Relaxed crystal structures

TmCu4Al7O16 (P2/m), relaxed in r2SCAN+U:
{"group": "P2/m", "cell": {"a": 5.952, "b": 5.852, "c": 7.923, "beta": 92.41}, "sites": [["Tm", "1a", 0, 0, 0], ["Cu", "2m", 0.2483, 0, 0.3841], ["Cu", "2n", 0.2529, 0.5, 0.1337], ["Al", "1d", 0.5, 0, 0], ["Al", "1f", 0, 0.5, 0.5], ["Al", "1h", 0.5, 0.5, 0.5], ["Al", "4o", 0.2636, 0.25, 0.7413], ["O", "2m", 0.0531, 0, 0.7274], ["O", "2m", 0.4759, 0, 0.7532], ["O", "2n", 0.0448, 0.5, 0.7371], ["O", "2n", 0.4768, 0.5, 0.7352], ["O", "4o", 0.2536, 0.2894, 0.5033], ["O", "4o", 0.2782, 0.2315, 0.9791]]}

Cu4Al7GeO16 (P2/m), relaxed in r2SCAN+U:
{"group": "P2/m", "cell": {"a": 5.844, "b": 5.829, "c": 7.821, "beta": 90.09}, "sites": [["Cu", "2m", 0.2531, 0, 0.361], ["Cu", "2n", 0.2429, 0.5, 0.1165], ["Al", "1a", 0, 0, 0], ["Al", "1d", 0.5, 0, 0], ["Al", "1f", 0, 0.5, 0.5], ["Al", "4o", 0.2471, 0.2482, 0.7513], ["Ge", "1h", 0.5, 0.5, 0.5], ["O", "2m", 0.0364, 0, 0.756], ["O", "2m", 0.46, 0, 0.7577], ["O", "2n", 0.0376, 0.5, 0.7393], ["O", "2n", 0.466, 0.5, 0.7398], ["O", "4o", 0.2494, 0.2126, 0.9918], ["O", "4o", 0.2523, 0.2846, 0.5063]]}

Cu4Al7SbO16 (P2/m), relaxed in r2SCAN+U:
{"group": "P2/m", "cell": {"a": 5.904, "b": 5.702, "c": 8.201, "beta": 91.18}, "sites": [["Cu", "2m", 0.2585, 0, 0.3445], ["Cu", "2n", 0.2309, 0.5, 0.1213], ["Al", "1a", 0, 0, 0], ["Al", "1d", 0.5, 0, 0], ["Al", "1f", 0, 0.5, 0.5], ["Al", "4o", 0.2406, 0.2457, 0.7568], ["Sb", "1h", 0.5, 0.5, 0.5], ["O", "2m", 0.0312, 0, 0.7673], ["O", "2m", 0.4551, 0, 0.7676], ["O", "2n", 0.036, 0.5, 0.729], ["O", "2n", 0.4655, 0.5, 0.7403], ["O", "4o", 0.2444, 0.2733, 0.5131], ["O", "4o", 0.2489, 0.2208, 0.9862]]}

Cu4Al7SbO16 (P2/m), relaxed in PBE0:
{"group": "P2/m", "cell": {"a": 5.878, "b": 5.654, "c": 8.284, "beta": 91.05}, "sites": [["Cu", "2m", 0.2609, 0, 0.3481], ["Cu", "2n", 0.2334, 0.5, 0.1225], ["Al", "1a", 0, 0, 0], ["Al", "1d", 0.5, 0, 0], ["Al", "1f", 0, 0.5, 0.5], ["Al", "4o", 0.2405, 0.2443, 0.7567], ["Sb", "1h", 0.5, 0.5, 0.5], ["O", "2m", 0.0309, 0, 0.7743], ["O", "2m", 0.4551, 0, 0.7745], ["O", "2n", 0.0317, 0.5, 0.7302], ["O", "2n", 0.4685, 0.5, 0.7392], ["O", "4o", 0.2445, 0.2742, 0.5179], ["O", "4o", 0.2489, 0.2285, 0.987]]}

Cu4GaAl7O16 (P2/m), relaxed in r2SCAN+U:
{"group": "P2/m", "cell": {"a": 5.894, "b": 5.847, "c": 7.679, "beta": 90.43}, "sites": [["Cu", "2m", 0.2507, 0, 0.3739], ["Cu", "2n", 0.2505, 0.5, 0.1349], ["Ga", "1a", 0, 0, 0], ["Al", "1d", 0.5, 0, 0], ["Al", "1f", 0, 0.5, 0.5], ["Al", "1h", 0.5, 0.5, 0.5], ["Al", "4o", 0.2526, 0.2501, 0.7485], ["O", "2m", 0.0411, 0, 0.7451], ["O", "2m", 0.4637, 0, 0.7527], ["O", "2n", 0.0404, 0.5, 0.7454], ["O", "2n", 0.4639, 0.5, 0.7446], ["O", "4o", 0.2507, 0.2883, 0.5029], ["O", "4o", 0.2579, 0.2177, 0.9939]]}

Cu4Al7SiO16 (P2/m), relaxed in r2SCAN+U:
{"group": "P2/m", "cell": {"a": 5.698, "b": 5.687, "c": 8.104, "beta": 90.95}, "sites": [["Cu", "2m", 0.251, 0, 0.6304], ["Cu", "2n", 0.2476, 0.5, 0.8787], ["Al", "1a", 0, 0, 0], ["Al", "1d", 0.5, 0, 0], ["Al", "1f", 0, 0.5, 0.5], ["Al", "4o", 0.2524, 0.2502, 0.2518], ["Si", "1h", 0.5, 0.5, 0.5], ["O", "2m", 0.0353, 0, 0.2365], ["O", "2m", 0.4741, 0, 0.2362], ["O", "2n", 0.0341, 0.5, 0.27], ["O", "2n", 0.4784, 0.5, 0.2791], ["O", "4o", 0.2518, 0.224, 0.0175], ["O", "4o", 0.2651, 0.2863, 0.4897]]}

BiCu4Al7O16 (P2/m), relaxed in r2SCAN+U:
{"group": "P2/m", "cell": {"a": 5.938, "b": 5.842, "c": 8.093, "beta": 93.15}, "sites": [["Bi", "1a", 0, 0, 0], ["Cu", "2m", 0.2491, 0, 0.3879], ["Cu", "2n", 0.2294, 0.5, 0.1355], ["Al", "1d", 0.5, 0, 0], ["Al", "1f", 0, 0.5, 0.5], ["Al", "1h", 0.5, 0.5, 0.5], ["Al", "4o", 0.2718, 0.2535, 0.7375], ["O", "2m", 0.056, 0, 0.7251], ["O", "2m", 0.4811, 0, 0.7561], ["O", "2n", 0.05, 0.5, 0.7311], ["O", "2n", 0.4824, 0.5, 0.73], ["O", "4o", 0.2536, 0.2877, 0.5041], ["O", "4o", 0.2835, 0.2354, 0.9737]]}

LuCu4Al7O16 (P2/m), relaxed in r2SCAN+U:
{"group": "P2/m", "cell": {"a": 5.95, "b": 5.851, "c": 7.919, "beta": 92.34}, "sites": [["Lu", "1a", 0, 0, 0], ["Cu", "2m", 0.2487, 0, 0.3831], ["Cu", "2n", 0.2526, 0.5, 0.1344], ["Al", "1d", 0.5, 0, 0], ["Al", "1f", 0, 0.5, 0.5], ["Al", "1h", 0.5, 0.5, 0.5], ["Al", "4o", 0.2631, 0.2501, 0.7415], ["O", "2m", 0.0522, 0, 0.7278], ["O", "2m", 0.475, 0, 0.7533], ["O", "2n", 0.0447, 0.5, 0.7373], ["O", "2n", 0.4763, 0.5, 0.7354], ["O", "4o", 0.2535, 0.2893, 0.5034], ["O", "4o", 0.2777, 0.2314, 0.9797]]}
